Relaxed structures from a DFT study of a Si dangling bond (backed by three C) near the interface of SiO2 on the polar faces of 4H-SiC (model 3)

They can include metastable forms and reference structures, such as a clean host or a free molecule. Learned potentials proposed many of the starting structures, and made any amorphous part.

A reaction's end (C91H9O62Si119, net moment 1 μB), relaxed in r2SCAN:
281
Lattice="11.0972 0 0 -0.4268 11.089 0 -0.2774 0.1456 26.3739" pbc="T T T"
C 4.123 4.501 0.598
C 3.271 7.489 0.577
C 0.035 0.057 0.735
C 8.03 0.793 0.66
C 5.027 1.529 0.686
C 1.956 2.188 0.739
C 10.126 3.016 0.716
C 7.133 3.767 0.671
C 1.152 5.225 0.732
C 6.31 6.713 0.747
C 5.506 9.649 0.663
C 9.295 5.971 0.783
C 0.33 8.177 0.778
C 8.507 8.989 0.808
C 2.412 10.414 0.829
Si 3.713 2.756 1.223
Si 9.769 1.267 1.262
Si 6.735 2.03 1.299
Si 0.723 3.502 1.323
Si 8.847 4.246 1.312
Si 5.848 4.986 1.296
Si 2.863 5.744 1.253
Si 8.027 7.208 1.33
Si 5.01 7.945 1.288
Si 4.186 10.888 1.269
Si -0.107 6.46 1.356
Si 2.026 8.661 1.361
Si 10.226 9.45 1.394
Si 7.171 10.189 1.358
Si 1.622 0.548 1.607
C 9.726 1.279 3.188
C 6.724 2.024 3.189
C 3.719 2.764 3.153
C 0.743 3.502 3.217
C 8.852 4.239 3.205
C 5.856 4.984 3.185
C 2.881 5.733 3.166
C -0.1 6.462 3.24
C 8.013 7.22 3.217
C 5.006 7.944 3.186
C 2.036 8.668 3.249
C 7.162 10.166 3.23
C 4.166 10.891 3.186
C 10.173 9.428 3.272
C 1.611 0.546 3.397
Si 6.297 0.301 3.838
Si 8.436 2.512 3.826
Si 5.434 3.258 3.808
Si 2.455 4.004 3.816
Si 10.562 4.739 3.85
Si 7.574 5.478 3.827
Si 4.58 6.218 3.82
Si 6.72 8.435 3.837
Si 3.739 9.171 3.849
Si 3.341 1.05 3.873
Si 0.308 1.796 3.894
Si 1.607 6.947 3.861
Si 9.723 7.699 3.868
Si 0.764 9.889 3.934
Si 8.876 10.655 3.862
C 6.298 0.296 5.732
C 8.434 2.514 5.726
C 5.439 3.258 5.709
C 2.458 4.002 5.722
C 10.569 4.741 5.745
C 7.575 5.478 5.724
C 4.583 6.218 5.718
C 6.718 8.429 5.732
C 3.736 9.175 5.746
C 3.326 1.047 5.761
C 0.317 1.79 5.775
C 1.607 6.952 5.755
C 9.716 7.697 5.761
C 0.757 9.903 5.808
C 8.866 10.649 5.755
Si 6.72 2.024 6.341
Si 5.862 4.986 6.34
Si 1.607 0.555 6.396
Si 9.71 1.287 6.375
Si 3.738 2.776 6.36
Si 0.754 3.516 6.377
Si 8.861 4.245 6.35
Si 2.884 5.722 6.366
Si -0.099 6.466 6.382
Si 8.004 7.202 6.361
Si 5.01 7.938 6.362
Si 2.037 8.671 6.402
Si 10.14 9.417 6.404
Si 7.153 10.15 6.362
Si 4.168 10.895 6.374
C 6.717 2.021 8.224
C 3.729 2.774 8.242
C 8.868 4.25 8.233
C 5.859 4.986 8.228
C 8.009 7.204 8.246
C 1.601 0.556 8.29
C 9.713 1.282 8.252
C 0.757 3.515 8.267
C 2.879 5.725 8.258
C -0.095 6.476 8.274
C 5.006 7.934 8.251
C 2.03 8.676 8.292
C 10.141 9.421 8.297
C 7.154 10.142 8.251
C 4.158 10.893 8.256
Si 7.152 3.755 8.831
Si 10.985 0.06 8.925
Si 8.005 0.784 8.856
Si 5 1.538 8.863
Si 2.036 2.284 8.913
Si 10.142 3.005 8.872
Si 4.149 4.49 8.881
Si 1.177 5.24 8.908
Si 9.294 5.981 8.88
Si 6.303 6.713 8.863
Si 3.302 7.439 8.915
Si 0.324 8.196 8.942
Si 8.439 8.916 8.916
Si 5.441 9.658 8.877
Si 2.453 10.403 8.91
C 7.999 0.773 10.727
C 4.989 1.537 10.746
C 7.156 3.758 10.695
C 6.308 6.717 10.742
C 10.977 0.067 10.837
C 2.038 2.29 10.823
C 10.142 2.996 10.754
C 4.14 4.491 10.775
C 1.171 5.242 10.809
C 9.309 5.986 10.77
C 3.291 7.435 10.825
C 8.448 8.906 10.832
C 5.437 9.652 10.762
C 2.448 10.408 10.804
C 0.327 8.21 10.865
Si 6.716 2.024 11.276
Si 8.873 4.249 11.315
Si 5.868 4.987 11.305
Si 1.6 0.561 11.437
Si 9.662 1.295 11.427
Si 0.733 3.518 11.414
Si 8.013 7.162 11.439
Si 5.014 7.922 11.386
Si 7.149 10.144 11.38
Si 4.165 10.893 11.382
Si 3.755 2.78 11.46
Si 2.867 5.704 11.472
Si -0.094 6.478 11.465
Si 2.041 8.699 11.486
Si 10.141 9.439 11.514
C 6.71 2.003 13.084
C 8.899 4.261 13.139
C 5.848 4.991 13.121
C 1.601 0.592 13.321
C 0.705 3.522 13.297
C 5.015 7.892 13.261
C 7.135 10.124 13.251
C 4.183 10.889 13.264
C 9.608 1.307 13.357
C 3.787 2.785 13.438
C 2.862 5.682 13.435
C -0.065 6.483 13.391
C 8.004 7.116 13.376
C 2.069 8.727 13.418
C 10.148 9.475 13.485
Si 6.315 0.342 13.763
Si 0.237 1.799 13.848
Si 6.722 8.377 13.836
Si 3.357 1.029 13.911
Si 8.274 2.657 13.861
Si 5.639 3.302 13.885
Si 10.506 4.758 13.902
Si 7.523 5.265 13.889
Si 4.629 6.147 13.863
Si 2.389 3.918 14.037
Si 1.648 7.002 14.034
Si 9.706 7.689 14
Si 3.837 9.171 13.954
Si 8.767 10.671 14.004
Si 0.804 9.998 14.07
C 7.149 3.722 15.105
O 6.43 0.564 15.381
O 3.432 0.847 15.533
O 0.106 1.864 15.463
O 10.204 4.804 15.539
O 4.866 5.955 15.475
O 6.657 8.347 15.459
O 4.174 9.169 15.594
O 8.436 10.688 15.639
O 2.071 3.63 15.673
O 1.79 7.213 15.668
O 1.028 10.239 15.716
H 7.153 3.72 16.19
H 7.645 6.74 16.426
Si 1.047 2.634 16.523
Si 5.495 8.791 16.497
Si 7.085 11.116 16.455
Si 2.424 0.155 16.592
H 7.738 6.107 16.8
Si 10.54 4.856 17.122
Si 4.709 6.062 17.071
Si 1.873 6.761 17.219
O 1.731 1.431 17.341
O 6.25 9.987 17.295
O 7.896 1.215 17.463
O 0.063 3.421 17.533
O 0.583 5.897 17.478
O 3.174 5.857 17.476
O 5.17 7.564 17.5
O 5.514 4.888 17.815
O 2.759 10.52 17.807
O 9.371 5.399 18.103
O 1.85 7.851 18.413
Si 7.598 1.673 18.962
O 7.034 3.185 19.011
Si 5.725 4.112 19.215
O 10.533 7.628 19.428
Si 2.605 10.522 19.421
Si 9.669 6.238 19.485
O 4.468 3.18 19.635
O 6.531 0.682 19.693
Si 0.932 8.216 19.711
O 8.995 1.615 19.781
O 1.172 9.829 19.821
O 3.847 9.598 19.925
O 8.211 6.647 20.034
O 3.089 0.929 20.058
O 5.991 5.218 20.362
O 10.485 5.178 20.414
O 5.92 7.874 20.509
Si 3.857 2.175 20.764
Si 6.798 6.548 20.8
Si 4.799 8.919 21.043
O 1.387 7.63 21.162
Si 6.285 0.596 21.306
Si 9.055 1.692 21.389
O 5.037 1.545 21.681
O 2.923 3.033 21.759
O 9.405 3.191 21.838
O 5.587 10.154 21.759
Si 10.373 4.478 21.863
O 10.135 0.663 21.997
O 7.611 1.226 21.988
O 3.849 8.089 22.044
O 2.776 5.678 22.095
Si 2.484 7.262 22.294
O 7.126 6.388 22.382
O 0.696 4.091 22.498
Si 2.299 4.23 22.64
O 9.665 5.555 22.815
O 8.74 9.642 23.247
Si 8.271 6.001 23.446
Si 9.505 11.061 23.436
O 2.023 7.598 23.849
O -0.123 11.018 24.105
O 2.721 4.176 24.218
O 8.677 7.289 24.316
Si 8.06 8.749 24.416
O 9.035 0.837 24.458
O 7.779 4.919 24.511
O 6.453 8.62 24.512
O 5.289 4.141 24.602
O 7.147 2.435 24.656
O 4.081 6.409 24.75
O 3.962 9.116 24.674
O 5.964 11.107 24.654
Si 3.171 7.736 25.042
Si 3.926 4.826 25.107
Si 7.596 0.996 25.181
Si 6.764 3.881 25.195
Si 5.387 9.679 25.181
Si 0.823 0.394 25.554
O 1.362 1.968 25.692
O 8.537 9.452 25.783
O 1.746 10.549 25.777
H 4.757 1.658 25.961
H 9.881 3.186 25.992
H 0.82 5.365 26.006
H 6.051 6.856 26.026
H 9.055 6.13 26.069
H 0.051 8.333 26.054

A reaction's end (C91H9O62Si119, net moment 1 μB), relaxed in r2SCAN:
281
Lattice="11.0972 0 0 -0.4268 11.089 0 -0.2774 0.1456 26.3739" pbc="T T T"
C 4.12 4.502 0.596
C 3.271 7.49 0.579
C 0.035 0.058 0.737
C 8.029 0.794 0.66
C 5.026 1.531 0.688
C 1.956 2.19 0.741
C 10.126 3.019 0.717
C 7.131 3.769 0.669
C 1.151 5.227 0.734
C 6.31 6.714 0.748
C 5.506 9.651 0.665
C 9.295 5.973 0.781
C 0.33 8.178 0.78
C 8.507 8.988 0.808
C 2.413 10.415 0.831
Si 3.713 2.758 1.225
Si 9.769 1.27 1.262
Si 6.734 2.033 1.299
Si 0.723 3.504 1.324
Si 8.846 4.248 1.31
Si 5.846 4.987 1.295
Si 2.863 5.745 1.256
Si 8.027 7.209 1.331
Si 5.01 7.946 1.289
Si 4.186 10.89 1.27
Si -0.107 6.462 1.357
Si 2.026 8.663 1.363
Si 10.227 9.451 1.395
Si 7.171 10.19 1.357
Si 1.622 0.55 1.609
C 9.727 1.282 3.189
C 6.724 2.027 3.188
C 3.72 2.767 3.155
C 0.744 3.504 3.219
C 8.852 4.242 3.205
C 5.857 4.986 3.185
C 2.882 5.735 3.169
C -0.099 6.464 3.242
C 8.014 7.221 3.218
C 5.007 7.945 3.187
C 7.163 10.168 3.23
C 4.166 10.893 3.187
C 2.037 8.67 3.251
C 10.175 9.431 3.272
C 1.612 0.549 3.399
Si 6.298 0.304 3.837
Si 8.437 2.515 3.827
Si 5.434 3.261 3.81
Si 2.455 4.006 3.82
Si 7.574 5.48 3.828
Si 4.581 6.22 3.823
Si 6.721 8.436 3.837
Si 3.741 9.173 3.85
Si 3.342 1.054 3.875
Si 0.309 1.799 3.896
Si 10.562 4.741 3.852
Si 1.609 6.948 3.864
Si 9.724 7.7 3.869
Si 0.767 9.891 3.933
Si 8.878 10.659 3.861
C 6.299 0.301 5.73
C 8.435 2.517 5.727
C 5.44 3.262 5.712
C 2.459 4.005 5.727
C 10.57 4.743 5.749
C 7.576 5.479 5.727
C 4.585 6.22 5.722
C 6.721 8.431 5.732
C 3.74 9.177 5.746
C 3.329 1.052 5.763
C 0.32 1.793 5.777
C 1.611 6.953 5.759
C 9.719 7.699 5.762
C 0.763 9.906 5.806
C 8.869 10.654 5.754
Si 6.722 2.029 6.343
Si 5.865 4.987 6.345
Si 1.611 0.559 6.396
Si 9.713 1.292 6.376
Si 3.74 2.781 6.365
Si 0.754 3.518 6.383
Si 8.861 4.247 6.353
Si 2.888 5.723 6.374
Si -0.097 6.468 6.385
Si 8.007 7.203 6.363
Si 5.014 7.939 6.364
Si 2.041 8.673 6.402
Si 10.146 9.421 6.399
Si 7.154 10.155 6.355
Si 4.17 10.898 6.373
C 6.719 2.027 8.228
C 8.868 4.251 8.237
C 5.864 4.987 8.234
C 7.154 10.148 8.237
C 1.607 0.561 8.29
C 9.718 1.291 8.254
C 3.732 2.781 8.25
C 0.757 3.518 8.277
C 2.886 5.724 8.269
C -0.091 6.477 8.277
C 8.014 7.205 8.251
C 5.01 7.934 8.254
C 2.035 8.677 8.292
C 10.151 9.428 8.285
C 4.16 10.893 8.254
Si 8.009 0.787 8.846
Si 7.156 3.762 8.843
Si 10.991 0.066 8.921
Si 4.998 1.538 8.862
Si 2.039 2.289 8.918
Si 10.139 3.015 8.887
Si 4.161 4.495 8.9
Si 1.181 5.243 8.915
Si 9.3 5.975 8.886
Si 6.304 6.71 8.87
Si 3.305 7.441 8.92
Si 0.329 8.199 8.938
Si 8.447 8.931 8.892
Si 5.444 9.659 8.873
Si 2.455 10.404 8.911
C 8.004 0.775 10.712
C 4.984 1.532 10.741
C 7.159 3.758 10.713
C -0.113 0.078 10.831
C 2.041 2.297 10.828
C 10.134 3.011 10.779
C 4.161 4.496 10.809
C 1.177 5.245 10.816
C 9.314 5.978 10.777
C 6.315 6.71 10.752
C 3.295 7.435 10.83
C 8.462 8.934 10.785
C 5.441 9.65 10.757
C 2.448 10.406 10.807
C 0.332 8.212 10.861
Si 6.715 2.014 11.254
Si 1.605 0.566 11.438
Si 9.662 1.298 11.422
Si 0.736 3.523 11.422
Si 8.858 4.252 11.373
Si 5.892 4.982 11.366
Si 8.031 7.205 11.379
Si 5.02 7.919 11.387
Si 7.156 10.148 11.359
Si 4.165 10.887 11.382
Si 3.76 2.779 11.47
Si 2.872 5.706 11.484
Si -0.089 6.48 11.467
Si 2.045 8.697 11.494
Si 10.15 9.451 11.496
C 6.702 1.972 13.046
C 8.852 4.273 13.243
C 5.909 4.98 13.223
C 8.05 7.218 13.243
C 7.143 10.127 13.229
C 1.604 0.598 13.323
C 9.605 1.309 13.346
C 0.704 3.527 13.302
C 5.027 7.88 13.259
C 4.181 10.874 13.265
C 3.794 2.78 13.448
C 2.866 5.678 13.44
C -0.07 6.492 13.387
C 2.076 8.719 13.436
C 10.163 9.483 13.46
Si 6.315 0.318 13.749
Si 0.232 1.804 13.847
Si 6.742 8.387 13.802
Si 3.36 1.021 13.916
Si 8.241 2.607 13.877
Si 5.649 3.241 13.903
Si 10.512 4.765 13.923
Si 7.592 5.509 13.878
Si 4.632 6.138 13.886
Si 1.645 6.993 14.048
Si 9.713 7.717 13.979
Si 3.852 9.154 13.967
Si 8.778 10.669 13.981
Si 2.389 3.915 14.051
Si 0.809 10.002 14.066
C 7.003 3.118 15.26
O 6.422 0.461 15.375
H 7.607 5.586 15.352
O 6.714 8.263 15.428
O 3.428 0.838 15.539
O 0.081 1.873 15.461
O 4.796 5.942 15.498
H 9.633 7.659 15.459
O 10.278 4.833 15.556
O 4.226 9.119 15.601
O 8.464 10.674 15.616
O 2.056 3.629 15.686
O 1.759 7.167 15.692
O 1.016 10.241 15.714
H 7.06 3.336 16.317
Si 7.111 11.069 16.442
Si 1.014 2.641 16.531
Si 5.567 8.725 16.479
Si 2.406 0.16 16.595
Si 10.54 4.876 17.144
Si 4.716 6.04 17.094
O 1.706 1.435 17.337
Si 1.871 6.755 17.255
O 6.323 9.914 17.284
O 7.903 1.164 17.46
O 0.013 3.412 17.543
O 3.19 5.89 17.55
O 5.256 7.516 17.506
O 0.618 5.853 17.574
O 5.522 4.838 17.79
O 2.738 10.529 17.813
O 9.334 5.49 18.041
O 1.825 7.883 18.413
Si 7.604 1.635 18.955
O 7.048 3.152 18.997
Si 5.742 4.085 19.201
O 10.51 7.662 19.429
Si 2.592 10.532 19.427
Si 9.637 6.278 19.456
O 4.482 3.164 19.632
O 6.528 0.659 19.691
Si 0.912 8.234 19.719
O 9.001 1.576 19.772
O 1.161 9.845 19.841
O 3.838 9.611 19.925
O 8.188 6.686 20.021
O 3.078 0.938 20.063
O 6.006 5.204 20.334
O 10.437 5.188 20.369
O 5.879 7.858 20.508
Si 3.86 2.175 20.767
Si 6.78 6.547 20.788
Si 4.782 8.924 21.044
O 1.363 7.632 21.166
Si 6.285 0.586 21.305
Si 9.059 1.68 21.378
O 5.037 1.535 21.681
O 2.935 3.047 21.758
O 9.41 3.185 21.803
Si 10.36 4.486 21.821
O 5.588 10.146 21.762
O 10.139 0.661 22.001
O 7.614 1.221 21.98
O 2.781 5.694 22.09
O 3.82 8.116 22.052
Si 2.467 7.273 22.296
O 0.694 4.117 22.446
O 7.109 6.38 22.37
Si 2.295 4.246 22.625
O 9.647 5.547 22.789
O 8.737 9.643 23.248
Si 8.258 5.997 23.43
Si 9.504 11.06 23.44
O 2.012 7.598 23.857
O -0.124 11.017 24.109
O 2.704 4.189 24.208
O 8.673 7.285 24.297
Si 8.059 8.745 24.413
O 9.034 0.838 24.46
O 7.765 4.922 24.502
O 6.452 8.62 24.515
O 5.277 4.133 24.602
O 7.144 2.436 24.654
O 4.077 6.41 24.749
O 3.96 9.116 24.677
O 5.963 11.107 24.655
Si 3.167 7.736 25.043
Si 3.916 4.827 25.103
Si 7.595 0.997 25.181
Si 6.756 3.881 25.191
Si 5.386 9.678 25.182
Si 0.822 0.395 25.555
O 1.362 1.97 25.694
O 8.542 9.442 25.782
O 1.746 10.551 25.779
H 4.755 1.66 25.963
H 9.882 3.189 25.992
H 0.821 5.368 26.009
H 6.051 6.858 26.027
H 9.055 6.133 26.067
H 0.052 8.335 26.056

A reaction's end (C91H9O62Si119, net moment 1 μB), relaxed in r2SCAN:
281
Lattice="11.0972 0 0 -0.4268 11.089 0 -0.2774 0.1456 26.3739" pbc="T T T"
C 4.12 4.497 0.596
C 3.27 7.485 0.579
C 0.034 0.053 0.736
C 8.029 0.789 0.66
C 5.026 1.526 0.687
C 1.956 2.184 0.74
C 10.126 3.013 0.717
C 7.132 3.765 0.667
C 1.151 5.221 0.733
C 6.309 6.709 0.748
C 5.505 9.646 0.665
C 9.294 5.967 0.782
C 0.329 8.173 0.78
C 8.506 8.984 0.81
C 2.412 10.41 0.83
Si 3.712 2.752 1.224
Si 9.768 1.264 1.263
Si 6.734 2.027 1.298
Si 0.723 3.498 1.324
Si 8.845 4.243 1.31
Si 5.847 4.982 1.294
Si 2.862 5.74 1.254
Si 8.026 7.204 1.332
Si 5.009 7.941 1.289
Si 4.186 10.885 1.27
Si -0.108 6.457 1.356
Si 2.025 8.658 1.363
Si 10.226 9.446 1.395
Si 7.17 10.185 1.358
Si 1.621 0.544 1.609
C 9.726 1.275 3.189
C 6.724 2.021 3.188
C 3.719 2.76 3.154
C 0.743 3.498 3.218
C 8.851 4.236 3.205
C 5.856 4.98 3.184
C 2.881 5.73 3.167
C -0.101 6.459 3.241
C 8.013 7.216 3.219
C 5.006 7.94 3.187
C 7.162 10.162 3.231
C 4.166 10.887 3.188
C 2.036 8.665 3.251
C 10.173 9.425 3.273
C 1.611 0.542 3.399
Si 6.297 0.297 3.839
Si 8.436 2.508 3.827
Si 5.433 3.255 3.809
Si 2.455 4 3.818
Si 7.573 5.474 3.827
Si 4.58 6.214 3.821
Si 6.72 8.431 3.839
Si 3.341 1.047 3.875
Si 0.308 1.792 3.896
Si 10.562 4.735 3.851
Si 1.607 6.943 3.862
Si 9.723 7.695 3.869
Si 3.739 9.168 3.851
Si 0.764 9.885 3.935
Si 8.876 10.652 3.863
C 6.298 0.293 5.733
C 8.434 2.51 5.727
C 5.44 3.254 5.711
C 2.459 3.999 5.724
C 10.569 4.738 5.746
C 7.575 5.474 5.725
C 4.584 6.215 5.72
C 6.719 8.426 5.734
C 3.737 9.172 5.748
C 3.327 1.044 5.763
C 0.318 1.786 5.777
C 1.609 6.949 5.756
C 9.717 7.693 5.762
C 0.758 9.899 5.81
C 8.866 10.646 5.756
Si 6.721 2.021 6.344
Si 5.863 4.982 6.342
Si 1.608 0.551 6.398
Si 9.71 1.283 6.377
Si 3.739 2.772 6.362
Si 0.755 3.512 6.378
Si 8.861 4.242 6.351
Si 2.885 5.719 6.368
Si -0.098 6.463 6.383
Si 8.005 7.198 6.362
Si 5.011 7.934 6.364
Si 2.038 8.668 6.404
Si 10.14 9.413 6.406
Si 7.154 10.147 6.364
Si 4.169 10.892 6.377
C 6.718 2.017 8.227
C 3.731 2.77 8.245
C 8.869 4.246 8.234
C 5.86 4.983 8.23
C 8.011 7.201 8.247
C 1.603 0.552 8.292
C 9.713 1.278 8.254
C 0.759 3.511 8.268
C 2.881 5.722 8.26
C -0.093 6.473 8.274
C 5.007 7.931 8.254
C 2.033 8.673 8.294
C 10.142 9.417 8.298
C 7.154 10.138 8.253
C 4.16 10.889 8.26
Si 7.153 3.751 8.833
Si 10.986 0.056 8.927
Si 8.005 0.78 8.86
Si 5.001 1.534 8.869
Si 2.038 2.281 8.915
Si 10.144 3.002 8.872
Si 4.15 4.487 8.884
Si 1.179 5.236 8.909
Si 9.296 5.977 8.879
Si 6.304 6.71 8.865
Si 3.304 7.436 8.919
Si 0.327 8.194 8.943
Si 8.44 8.913 8.918
Si 5.442 9.655 8.882
Si 2.455 10.4 8.914
C 7.998 0.768 10.733
C 7.157 3.753 10.698
C 6.311 6.713 10.743
C 10.979 0.065 10.838
C 4.99 1.533 10.754
C 2.041 2.287 10.825
C 10.144 2.992 10.752
C 4.142 4.488 10.779
C 1.173 5.239 10.808
C 9.313 5.982 10.766
C 3.294 7.432 10.831
C 8.45 8.904 10.834
C 5.438 9.648 10.768
C 2.45 10.405 10.81
C 0.332 8.209 10.865
Si 6.717 2.02 11.284
Si 8.875 4.245 11.312
Si 5.87 4.984 11.308
Si 1.602 0.558 11.44
Si 9.663 1.292 11.426
Si 0.735 3.515 11.412
Si 8.018 7.157 11.435
Si 5.019 7.918 11.392
Si 7.149 10.137 11.389
Si 4.167 10.89 11.391
Si 3.756 2.778 11.467
Si 2.868 5.701 11.475
Si -0.09 6.477 11.461
Si 2.045 8.696 11.493
Si 10.144 9.436 11.514
C 6.712 2 13.095
C 8.901 4.258 13.135
C 5.851 4.989 13.125
C 1.603 0.592 13.324
C 0.705 3.521 13.294
C 5.023 7.885 13.268
C 7.135 10.113 13.264
C 4.185 10.886 13.275
C 9.609 1.304 13.353
C 3.787 2.784 13.45
C 2.862 5.68 13.437
C -0.059 6.484 13.383
C 8.015 7.11 13.366
C 2.076 8.725 13.431
C 10.152 9.473 13.483
Si 6.317 0.337 13.774
Si 0.236 1.798 13.845
Si 3.357 1.027 13.92
Si 8.279 2.657 13.863
Si 5.643 3.303 13.893
Si 10.509 4.761 13.89
Si 7.53 5.267 13.886
Si 4.629 6.142 13.867
Si 6.734 8.357 13.851
Si 2.384 3.918 14.044
Si 1.649 6.999 14.04
Si 9.712 7.686 13.997
Si 3.85 9.165 13.967
Si 8.77 10.668 14.002
Si 0.804 9.998 14.073
C 7.159 3.731 15.113
O 6.432 0.558 15.392
O 3.42 0.846 15.544
O 0.09 1.867 15.459
O 10.204 4.832 15.521
O 4.85 5.943 15.48
O 6.697 8.258 15.477
O 4.218 9.149 15.601
O 8.445 10.69 15.636
O 2.045 3.643 15.679
O 1.776 7.198 15.677
O 1.01 10.248 15.72
H 7.165 3.725 16.198
Si 1.011 2.651 16.526
Si 5.54 8.751 16.5
Si 7.096 11.111 16.458
Si 2.397 0.171 16.601
Si 10.507 4.885 17.107
Si 4.706 6.047 17.077
Si 1.862 6.755 17.232
O 1.708 1.454 17.344
O 6.289 9.957 17.287
O 7.893 1.214 17.465
O -0.002 3.431 17.518
O 0.583 5.877 17.504
O 3.172 5.865 17.495
O 5.199 7.537 17.513
H 9.935 10.354 17.745
O 5.513 4.865 17.803
O 2.722 10.53 17.816
O 9.316 5.491 18.029
O 1.831 7.855 18.418
H 10.012 10.597 18.442
Si 7.601 1.671 18.965
O 7.04 3.184 19.022
Si 5.725 4.105 19.212
Si 9.629 6.264 19.45
O 10.514 7.641 19.433
Si 2.592 10.527 19.43
O 4.468 3.172 19.63
O 6.532 0.681 19.694
Si 0.917 8.213 19.722
O 8.998 1.611 19.784
O 3.85 9.616 19.915
O 1.174 9.822 19.856
O 8.181 6.672 20.021
O 3.074 0.934 20.066
O 5.977 5.22 20.352
O 10.424 5.162 20.354
O 5.891 7.874 20.512
Si 3.852 2.178 20.765
Si 6.775 6.553 20.795
Si 4.786 8.933 21.043
O 1.365 7.606 21.168
Si 6.283 0.6 21.307
Si 9.056 1.689 21.392
O 5.033 1.547 21.68
O 2.922 3.042 21.757
O 9.419 3.184 21.84
Si 10.36 4.492 21.822
O 5.585 10.159 21.762
O 10.131 0.653 21.997
O 7.609 1.232 21.989
O 3.82 8.124 22.045
O 2.807 5.691 22.094
Si 2.476 7.267 22.296
O 0.698 4.141 22.448
O 7.107 6.39 22.376
Si 2.3 4.248 22.627
O 9.648 5.568 22.772
O 8.738 9.634 23.25
Si 8.26 5.999 23.43
Si 9.502 11.053 23.438
O 2.017 7.592 23.855
O -0.125 11.014 24.107
O 2.708 4.184 24.209
O 8.67 7.278 24.31
Si 8.057 8.74 24.416
O 9.032 0.831 24.458
O 7.778 4.907 24.492
O 6.451 8.616 24.515
O 5.283 4.136 24.599
O 7.142 2.429 24.655
O 3.959 9.112 24.677
O 5.961 11.103 24.656
O 4.08 6.407 24.751
Si 3.168 7.732 25.044
Si 3.92 4.824 25.103
Si 7.594 0.991 25.182
Si 6.761 3.877 25.189
Si 5.385 9.674 25.183
Si 0.821 0.39 25.555
O 1.361 1.965 25.693
O 8.539 9.441 25.784
O 1.745 10.546 25.778
H 4.755 1.654 25.962
H 9.881 3.182 25.992
H 0.82 5.361 26.007
H 6.05 6.854 26.027
H 9.053 6.127 26.067
H 0.051 8.33 26.056
